Relaxed structures from a DFT study of the aqueous cleavage of the Si-O bond of SiF2-O in the ring SiF2O(SiH2O)2 (a cluster model of strained SiO2) by water (helped by H3PO4); 3 further explicit waters

They can include metastable forms and fragments. Learned potentials proposed many of the starting structures.

The reactants' complex (2 F, 15 H, 11 O, 1 P and 3 Si atoms, singlet), relaxed in B3LYP-D4 in a continuum of water:
32
pbc="F F F"
F -0.425 -2.566 3.909
Si -0.134 -1.552 2.715
F -0.578 -0.146 3.297
O 1.434 -1.578 2.359
Si 2.257 -1.949 0.956
O 1.102 -2.4 -0.128
Si -0.542 -2.467 -0.109
O -1.014 -1.987 1.43
O 1.816 3.384 -1.364
O -1.948 1.652 1.187
P -0.875 1.559 0.056
O -1.716 1.282 -1.246
O 0.215 0.56 0.256
O -0.355 3.041 0.019
O 1.905 0.704 -1.888
O -0.392 0.447 -3.321
O -3.487 -0.426 1.436
H 2.988 -0.763 0.491
H 3.147 -3.089 1.231
H -1.147 -1.586 -1.111
H -0.965 -3.869 -0.273
H 2.029 2.452 -1.617
H 2.563 3.683 -0.823
H -2.558 0.847 1.297
H -1.202 0.956 -2.063
H -0.428 1.09 -4.045
H 0.51 3.192 -0.499
H 2.686 0.13 -1.887
H 0.532 0.492 -2.973
H 1.408 0.519 -1.053
H -2.855 -1.167 1.486
H -3.971 -0.448 2.277

The products' complex (2 F, 15 H, 11 O, 1 P and 3 Si atoms, singlet), relaxed in B3LYP-D4 in a continuum of water:
32
pbc="F F F"
F 2.076 1.071 1.269
Si 2.598 0.208 0.032
F 4.189 0.361 0.115
O 2.241 -1.332 0.196
Si 1.39 -2.663 0.66
O 0.785 -2.438 2.156
Si -0.171 -1.581 3.183
O -1.453 -0.94 2.375
O 2.07 0.795 -1.369
O -2.187 1.07 -1.71
P -1.271 -0.104 -1.213
O -0.679 0.141 0.134
O -2.163 -1.371 -1.351
O -0.156 -0.326 -2.31
O -1.164 3.436 -1.585
O 1.621 3.331 -1.789
O -3.148 -2.387 0.775
H 2.342 -3.786 0.712
H 0.306 -2.887 -0.31
H 0.659 -0.515 3.785
H -0.715 -2.498 4.202
H 1.955 1.785 -1.527
H 0.718 0.083 -2.059
H -1.77 2.001 -1.654
H -1.217 -0.436 1.538
H -2.586 -1.759 -0.494
H -0.18 3.419 -1.644
H -1.361 3.847 -0.729
H 1.937 3.638 -2.655
H 2.051 3.914 -1.141
H -4.076 -2.141 0.917
H -2.64 -1.936 1.491

An intermediate (2 F, 15 H, 11 O, 1 P and 3 Si atoms, singlet), relaxed in B3LYP-D4 in a continuum of water:
32
pbc="F F F"
F -1.584 2.881 -0.68
Si -0.918 1.495 -0.115
F -2.502 1.072 0.426
O -0.369 1.326 1.436
Si 1.006 1.366 2.32
O 2.245 1.747 1.303
Si 2.155 2.198 -0.287
O 0.616 1.993 -0.783
O 1.005 -2.521 1.457
O 0.403 -0.608 -3.084
P -0.074 -1.009 -1.66
O -0.987 0.127 -1.11
O 1.225 -1.055 -0.772
O -0.806 -2.311 -1.675
O -3.048 -1.289 1.583
O -1.464 -3.051 0.678
O 0.522 1.904 -3.522
H 0.886 2.4 3.368
H 1.256 0.039 2.917
H 2.535 3.625 -0.391
H 3.084 1.366 -1.077
H -0.571 -2.92 1.119
H 1.614 -3.277 1.51
H 0.497 2.164 -2.571
H -2.107 -2.329 1.065
H 1.163 -1.591 0.072
H -2.845 -0.41 1.186
H -0.288 2.265 -3.916
H -2.95 -1.171 2.541
H -1.281 -2.803 -0.304
H 1.14 -2.018 2.278
H 0.445 0.397 -3.31

An intermediate (2 F, 15 H, 11 O, 1 P and 3 Si atoms, singlet), relaxed in B3LYP-D4 in a continuum of water:
32
pbc="F F F"
F -2.845 0.051 1.659
Si -1.916 -0.406 0.331
F -2.539 0.844 -0.518
O -2.654 -1.877 0.257
Si -2.609 -3.303 -0.548
O -1.325 -3.233 -1.582
Si -0.265 -1.996 -1.842
O -0.779 -0.706 -0.968
O -0.537 -0.158 1.361
O 1.772 0.314 0.527
P 1.903 1.455 -0.439
O 0.661 1.485 -1.414
O 3.199 1.408 -1.303
O 2.004 2.861 0.219
O 0.156 3.439 1.897
O -0.552 1.256 3.52
O 3.409 -0.681 -2.807
H -3.855 -3.479 -1.319
H -2.404 -4.404 0.414
H 1.081 -2.418 -1.402
H -0.262 -1.644 -3.277
H 0.435 -0.027 0.997
H -0.625 0.326 2.249
H 1.258 3.082 0.893
H 0.064 0.683 -1.331
H 3.288 0.583 -1.897
H -0.66 3.684 1.432
H -0.096 2.693 2.487
H -1.382 1.34 4.018
H 0.118 0.988 4.171
H 3.232 -1.484 -2.289
H 2.725 -0.676 -3.496

An intermediate (2 F, 15 H, 11 O, 1 P and 3 Si atoms, singlet), relaxed in B3LYP-D4 in a continuum of water:
32
pbc="F F F"
F 0.548 0.877 1.785
Si 1.349 0.024 0.609
F 2.134 1.472 0.188
O 2.79 -0.68 1.012
Si 3.444 -2.08 1.544
O 2.227 -3.192 1.628
Si 0.619 -2.98 1.313
O 0.36 -1.381 1.076
O 0.714 -0.094 -0.939
O -3.068 0.805 -0.974
P -2.625 -0.571 -0.616
O -2.138 -0.681 0.871
O -3.871 -1.524 -0.786
O -1.502 -1.169 -1.52
O -1.469 2.785 -1.204
O 0.632 2.076 -2.623
O -0.576 3.322 1.125
H 4.022 -1.884 2.889
H 4.464 -2.546 0.584
H -0.17 -3.439 2.475
H 0.269 -3.758 0.105
H 0.863 0.672 -1.539
H -0.563 -0.777 -1.332
H -2.098 1.978 -1.124
H -1.176 -0.982 1.009
H -3.724 -2.458 -0.549
H -0.679 2.525 -1.776
H -1.117 3.006 -0.259
H 0.456 1.878 -3.558
H 1.338 2.743 -2.627
H -0.16 2.506 1.469
H -1.293 3.528 1.745
